Relaxed point defects in Co2Ir (Cm)

Each is one defect in a periodic cell, named by the atoms that it adds and removes. Nearby atoms may have rearranged, and its site needn't be the most stable one. Unless it was free, the lattice is the bulk crystal's, which may come from another functional.

Al in place of one Co atom (AlCo39Ir20, net moment 84.2 μB), relaxed in r2SCAN:
60
Lattice="-3.1958 6.5951 -5.8848 -6.3916 0 -11.7695 -9.4062 0 0.0154" pbc="T T T"
Ir -11.052 5.265 -15.965
Co -8.526 5.253 -15.55
Co -14.683 2.646 -14.049
Co -9.997 3.942 -14.037
Co -14.703 5.276 -14.038
Co -12.13 2.632 -13.697
Co -16.824 3.959 -13.701
Co -12.11 5.27 -13.7
Ir -13.66 1.328 -12.116
Ir -8.946 2.636 -12.12
Ir -13.643 3.965 -12.121
Ir -8.941 5.277 -12.127
Co -11.099 1.328 -11.76
Co -6.39 2.693 -11.767
Co -11.08 3.959 -11.754
Al -6.395 0.003 -11.739
Co -15.789 5.281 -11.744
Ir -12.554 0.002 -10.095
Ir -7.857 1.335 -10.08
Ir -12.553 2.644 -10.092
Ir -7.854 3.965 -10.091
Ir -12.553 5.28 -10.096
Co -10.042 0.003 -9.718
Co -5.33 1.347 -9.665
Co -10.053 2.641 -9.698
Co -5.345 3.971 -9.717
Co -10.053 5.281 -9.719
Co -6.793 0.002 -8.164
Co -11.507 1.323 -8.153
Co -6.8 2.657 -8.153
Co -11.484 3.954 -8.166
Co -6.776 5.284 -8.172
Co -13.619 0.002 -7.807
Co -8.914 1.329 -7.815
Co -13.627 2.641 -7.814
Co -8.935 3.968 -7.811
Co -13.658 5.252 -7.846
Ir -10.447 0.002 -6.243
Ir -5.746 1.322 -6.243
Ir -10.448 2.635 -6.237
Ir -5.751 3.964 -6.235
Ir -10.465 5.272 -6.231
Co -7.885 0.002 -5.882
Co -12.594 1.316 -5.859
Co -7.884 2.64 -5.869
Co -3.195 3.907 -5.882
Co -7.904 5.273 -5.876
Ir -4.665 0.002 -4.206
Ir -9.357 1.32 -4.212
Ir -4.658 2.635 -4.207
Ir -9.357 3.956 -4.207
Co -2.151 0.002 -3.849
Co -6.857 1.319 -3.834
Co -2.149 2.629 -3.834
Co -6.856 3.958 -3.814
Co -8.257 0.003 -2.313
Co -3.581 1.316 -2.286
Co -10.463 1.349 -1.962
Co -5.739 0.002 -1.92
Ir -2.574 0.002 -0.347

Al in place of one Ir atom (AlCo40Ir19, net moment 85.7 μB), relaxed in r2SCAN:
60
Lattice="-3.1958 6.5951 -5.8848 -6.3916 0 -11.7695 -9.4062 0 0.0154" pbc="T T T"
Ir -11.045 5.275 -15.981
Co -8.537 5.28 -15.605
Co -14.695 2.629 -14.058
Co -9.995 3.959 -14.05
Co -14.699 5.284 -14.035
Co -12.131 2.635 -13.708
Co -16.821 3.956 -13.698
Co -12.085 5.27 -13.701
Ir -13.655 1.333 -12.12
Ir -8.951 2.64 -12.125
Ir -13.654 3.988 -12.122
Ir -8.945 5.275 -12.127
Co -11.09 1.322 -11.752
Co -15.797 2.644 -11.758
Co -11.089 3.958 -11.754
Co -6.394 5.292 -11.752
Co -15.789 0.002 -11.745
Ir -12.546 0.002 -10.084
Ir -7.85 1.325 -10.097
Ir -12.558 2.642 -10.092
Ir -7.851 3.963 -10.098
Ir -12.555 5.279 -10.087
Co -10.042 0.003 -9.69
Co -5.341 1.32 -9.72
Co -10.046 2.643 -9.708
Co -5.347 3.956 -9.722
Co -10.052 5.287 -9.708
Co -6.795 0.002 -8.162
Co -11.503 1.316 -8.15
Co -6.799 2.641 -8.166
Co -11.499 3.971 -8.174
Co -6.791 5.28 -8.162
Co -13.627 0.002 -7.812
Co -8.889 1.331 -7.816
Co -13.624 2.644 -7.813
Co -8.935 3.965 -7.823
Co -13.634 5.284 -7.809
Al -10.432 0.003 -6.209
Ir -5.75 1.324 -6.243
Ir -10.459 2.612 -6.238
Ir -5.755 3.959 -6.24
Ir -10.459 5.267 -6.235
Co -7.878 0.002 -5.887
Co -3.198 1.308 -5.867
Co -7.893 2.641 -5.869
Co -12.601 3.956 -5.874
Co -7.894 5.277 -5.867
Ir -4.659 0.002 -4.212
Ir -9.359 1.32 -4.202
Ir -4.655 2.637 -4.214
Ir -9.362 3.958 -4.207
Co -2.175 0.002 -3.813
Co -6.856 1.313 -3.823
Co -2.151 2.644 -3.837
Co -6.85 3.958 -3.824
Co -8.307 0.002 -2.272
Co -3.595 1.32 -2.278
Co -5.727 0.002 -1.924
Co -10.438 1.316 -1.924
Ir -2.558 0.002 -0.347
